Relaxed crystal structures

Sr2FeCrAsO3 (P4/nmm), relaxed in r2SCAN:
{"group": "P4/nmm", "origin": 2, "cell": {"a": 3.931, "c": 15.805}, "sites": [["Sr", "2c", 0.25, 0.25, 0.1967], ["Sr", "2c", 0.25, 0.25, 0.415], ["Fe", "2a", 0.75, 0.25, 0], ["Cr", "2c", 0.25, 0.25, 0.6885], ["As", "2c", 0.25, 0.25, 0.9088], ["O", "2c", 0.25, 0.25, 0.5695], ["O", "4f", 0.75, 0.25, 0.2967]]}

Sr2Mn3As2O2 (I4/mmm), relaxed in r2SCAN:
{"group": "I4/mmm", "cell": {"a": 4.113, "c": 18.812}, "sites": [["Sr", "4e", 0, 0, 0.4129], ["Mn", "2a", 0, 0, 0], ["Mn", "4d", 0, 0.5, 0.25], ["As", "4e", 0, 0, 0.1698], ["O", "4c", 0, 0.5, 0]]}

Y2Mn2AsPO2 (P4mm), relaxed in r2SCAN:
{"group": "P4mm", "cell": {"a": 3.932, "c": 8.633}, "sites": [["Y", "1a", 0, 0, 0.126], ["Y", "1b", 0.5, 0.5, 0.8758], ["Mn", "2c", 0.5, 0, 0.5126], ["As", "1b", 0.5, 0.5, 0.3316], ["P", "1a", 0, 0, 0.6758], ["O", "2c", 0.5, 0, 0.0015]]}

Sr2MnAlAsO3 (P4/nmm), relaxed in r2SCAN:
{"group": "P4/nmm", "origin": 2, "cell": {"a": 3.845, "c": 16.416}, "sites": [["Sr", "2c", 0.25, 0.25, 0.2016], ["Sr", "2c", 0.25, 0.25, 0.4184], ["Mn", "2a", 0.75, 0.25, 0], ["Al", "2c", 0.25, 0.25, 0.6783], ["As", "2c", 0.25, 0.25, 0.9032], ["O", "2c", 0.25, 0.25, 0.5692], ["O", "4f", 0.75, 0.25, 0.3014]]}

Ca2MnAlAsO3 (P4/nmm), relaxed in r2SCAN:
{"group": "P4/nmm", "origin": 2, "cell": {"a": 3.756, "c": 15.557}, "sites": [["Ca", "2c", 0.25, 0.25, 0.2067], ["Ca", "2c", 0.25, 0.25, 0.4201], ["Mn", "2a", 0.75, 0.25, 0], ["Al", "2c", 0.25, 0.25, 0.6789], ["As", "2c", 0.25, 0.25, 0.8958], ["O", "2c", 0.25, 0.25, 0.5641], ["O", "4f", 0.75, 0.25, 0.301]]}

Ba2MnAlAsO3 (P4/nmm), relaxed in r2SCAN:
{"group": "P4/nmm", "origin": 2, "cell": {"a": 3.952, "c": 17.469}, "sites": [["Ba", "2c", 0.25, 0.25, 0.1967], ["Ba", "2c", 0.25, 0.25, 0.4177], ["Mn", "2a", 0.75, 0.25, 0], ["Al", "2c", 0.25, 0.25, 0.6785], ["As", "2c", 0.25, 0.25, 0.9115], ["O", "2c", 0.25, 0.25, 0.5762], ["O", "4f", 0.75, 0.25, 0.3016]]}

Sr3Mn2Al2As2O5 (I4/mmm), relaxed in r2SCAN:
{"group": "I4/mmm", "cell": {"a": 3.857, "c": 27.871}, "sites": [["Sr", "2b", 0, 0, 0.5], ["Sr", "4e", 0, 0, 0.3683], ["Mn", "4d", 0, 0.5, 0.25], ["Al", "4e", 0, 0, 0.0637], ["As", "4e", 0, 0, 0.1932], ["O", "2a", 0, 0, 0], ["O", "8g", 0, 0.5, 0.0738]]}
